Relaxed structures: Hg0.1875Zn0.8125S0.125Te0.875/Hg0.375Cd0.5625Mg0.0625S0.375Se0.375Te0.25 on GaSb(110)

Each layer is strained to the substrate's lattice, and an alloy is one quasirandom cell.

Bulk Hg0.1875Zn0.8125S0.125Te0.875, strained in its (110) plane (3 Hg, 2 S, 14 Te and 13 Zn atoms), relaxed in r2SCAN+rVV10:
32
Lattice="8.6394 0 0 0 12.218 0 0 0 8.5738" pbc="T T T"
Hg 0.014 0.128 0.987
Zn 4.299 0.059 1.05
Te 2.237 4.425 1.042
Te 6.396 4.441 1.019
Zn 4.295 6.062 1.048
Te 2.254 10.669 1.043
Hg 0.002 6.072 1.086
Te 6.379 10.666 1.059
Te 4.29 1.524 3.235
Zn 6.428 3.035 3.223
Te 0.018 7.805 3.248
Zn 2.215 9.218 3.235
Te 0.029 1.679 3.342
Te 4.29 7.552 3.26
Zn 6.422 9.183 3.274
Zn 2.216 3.164 3.398
Zn 4.338 0.004 5.369
S 2.252 4.449 5.393
Te 6.372 4.484 5.384
Zn 4.122 5.917 5.396
Hg 0.105 5.965 5.354
Te 2.151 10.779 5.372
Te 6.514 10.778 5.385
Zn 0.022 0.169 5.517
Zn 2.054 3.013 7.324
S 0.052 1.665 7.365
Te 4.317 1.551 7.471
Zn 6.65 2.882 7.455
Te 4.29 7.569 7.458
Te 0.016 7.791 7.474
Zn 2.217 9.191 7.458
Zn 6.417 9.162 7.455

Bulk Hg0.375Cd0.5625Mg0.0625S0.375Se0.375Te0.25, strained in its (110) plane (9 Cd, 6 Hg, 1 Mg, 6 S, 6 Se and 4 Te atoms), relaxed in r2SCAN+rVV10:
32
Lattice="8.6394 0 0 0 12.218 0 0 0 8.6827" pbc="T T T"
Cd 4.529 6.052 0.986
Te 2.151 4.59 1.065
S 6.555 4.562 1.099
Hg 8.542 6.231 1.084
Te 2.018 10.726 1.092
Se 6.604 10.725 1.073
Hg 4.362 12.201 1.123
Mg 8.494 0.257 1.161
S 8.556 1.597 3.227
Cd 1.988 8.952 3.239
Se 4.393 1.612 3.283
Cd 6.539 3.192 3.268
S 8.544 7.531 3.322
Te 4.387 7.565 3.298
Cd 6.629 9.23 3.264
Hg 2.108 3.013 3.36
Cd 8.547 0.166 5.337
Cd 4.443 0.067 5.428
S 2.085 4.566 5.437
S 6.519 4.577 5.422
Te 2.138 10.714 5.396
Se 6.536 10.696 5.446
Cd 4.299 5.854 5.508
Cd 8.616 6.063 5.452
Hg 2.142 2.975 7.475
Se 4.387 7.578 7.54
Se 8.569 1.521 7.606
Se 4.394 1.569 7.602
Hg 6.512 3.208 7.598
S 8.563 7.553 7.553
Hg 2.088 8.981 7.588
Cd 6.555 9.146 7.593

A superlattice of the two layers (18 Cd, 18 Hg, 2 Mg, 16 S, 12 Se, 36 Te and 26 Zn atoms), relaxed in r2SCAN:
128
Lattice="8.6394 0 0 0 12.218 0 0 0 34.5129" pbc="T T T"
Hg 0.012 6.223 0.917
Zn 4.332 0.126 0.97
Hg 0.004 0.073 1.112
Te 6.37 4.644 1.137
Zn 4.307 6.265 1.106
Te 2.29 10.7 1.105
Te 6.363 10.673 1.089
Te 2.267 4.629 1.214
Te 4.285 1.588 3.194
Te 0.022 7.905 3.158
Zn 6.429 3.092 3.254
Te 4.288 7.675 3.345
Zn 2.218 9.329 3.324
Zn 6.423 9.277 3.326
Te 0.035 1.752 3.38
Zn 2.218 3.246 3.478
Hg 0.084 6.081 5.276
Zn 4.341 0.1 5.371
S 2.239 4.542 5.449
Te 6.372 4.558 5.416
Zn 4.126 5.989 5.429
Te 2.144 10.886 5.44
Te 6.521 10.874 5.43
Zn 0.014 0.28 5.57
S 0.047 1.762 7.424
Zn 2.048 3.112 7.367
Te 4.315 1.645 7.484
Zn 6.647 2.983 7.509
Te 4.293 7.657 7.484
Te 0.013 7.861 7.462
Zn 6.422 9.247 7.496
Zn 2.212 9.27 7.505
Hg 0.009 0.214 9.618
Zn 4.297 0.152 9.636
Te 2.232 4.52 9.648
Zn 4.296 6.146 9.635
Te 6.394 4.527 9.658
Hg 8.636 6.173 9.677
Te 2.253 10.757 9.657
Te 6.376 10.752 9.671
Te 4.283 1.6 11.84
Te 4.285 7.645 11.832
Zn 6.422 3.114 11.871
Te 0.019 7.892 11.864
Zn 2.214 9.317 11.854
Zn 6.419 9.266 11.879
Te 0.026 1.767 11.973
Zn 2.216 3.253 11.99
Zn 4.329 0.099 13.999
S 2.239 4.548 13.969
Te 6.363 4.574 14.039
Zn 4.126 6.031 13.958
Hg 0.086 6.074 13.985
Te 2.133 10.86 13.994
Te 6.494 10.852 13.998
Zn 8.617 0.229 14.125
Zn 1.996 3.045 15.837
S 8.633 1.684 16.016
Te 4.305 7.729 15.991
Te 4.326 1.692 16.059
Zn 2.16 9.254 16.077
Zn 6.432 9.329 16.136
Zn 6.653 3.039 16.168
Te 8.597 7.82 16.185
Mg 8.517 0.314 18.13
S 6.582 4.331 18.136
Te 2.106 4.41 18.072
Cd 4.529 5.822 18.055
Te 2.01 10.736 18.204
Se 6.603 10.74 18.16
Hg 4.357 12.208 18.317
Hg 8.524 6.076 18.359
S 8.563 1.494 20.295
Te 4.399 7.424 20.333
Cd 2.004 8.847 20.273
Cd 6.623 9.139 20.305
Hg 2.111 2.92 20.443
Cd 6.559 3.088 20.398
Se 4.4 1.546 20.504
S 8.549 7.453 20.522
Cd 8.56 0.042 22.402
S 2.104 4.476 22.526
S 6.529 4.5 22.529
Te 2.155 10.588 22.464
Se 6.54 10.576 22.521
Cd 4.31 5.796 22.618
Cd 8.636 5.966 22.626
Cd 4.451 12.164 22.607
Hg 2.15 2.881 24.569
Se 8.579 1.41 24.676
Hg 6.521 3.102 24.69
Se 4.391 7.484 24.673
S 8.58 7.473 24.693
Hg 2.101 8.913 24.689
Cd 6.562 9.05 24.689
Se 4.398 1.471 24.752
Cd 4.521 5.966 26.82
Mg 8.493 0.168 26.931
Te 2.157 4.476 26.868
S 6.552 4.471 26.867
Hg 8.555 6.124 26.882
Te 2.016 10.638 26.89
Se 6.608 10.636 26.852
Hg 4.364 12.103 26.959
S 8.562 1.499 28.995
Cd 6.546 3.09 29.022
Cd 1.994 8.868 29.047
Cd 6.636 9.148 29.049
Se 4.4 1.515 29.109
S 8.55 7.446 29.091
Te 4.392 7.476 29.145
Hg 2.117 2.921 29.188
Cd 8.549 0.109 31.137
S 6.52 4.483 31.167
Cd 8.635 5.948 31.192
Te 2.12 10.629 31.205
Se 6.547 10.607 31.241
Cd 4.435 12.165 31.235
S 2.104 4.461 31.277
Cd 4.305 5.76 31.366
S 8.618 7.521 33.215
Hg 6.47 3.1 33.342
Cd 6.521 8.972 33.339
Se 4.352 1.437 33.43
Se 8.616 1.533 33.359
Hg 2.183 3.007 33.436
Hg 2.126 8.949 33.43
Se 4.344 7.412 33.474
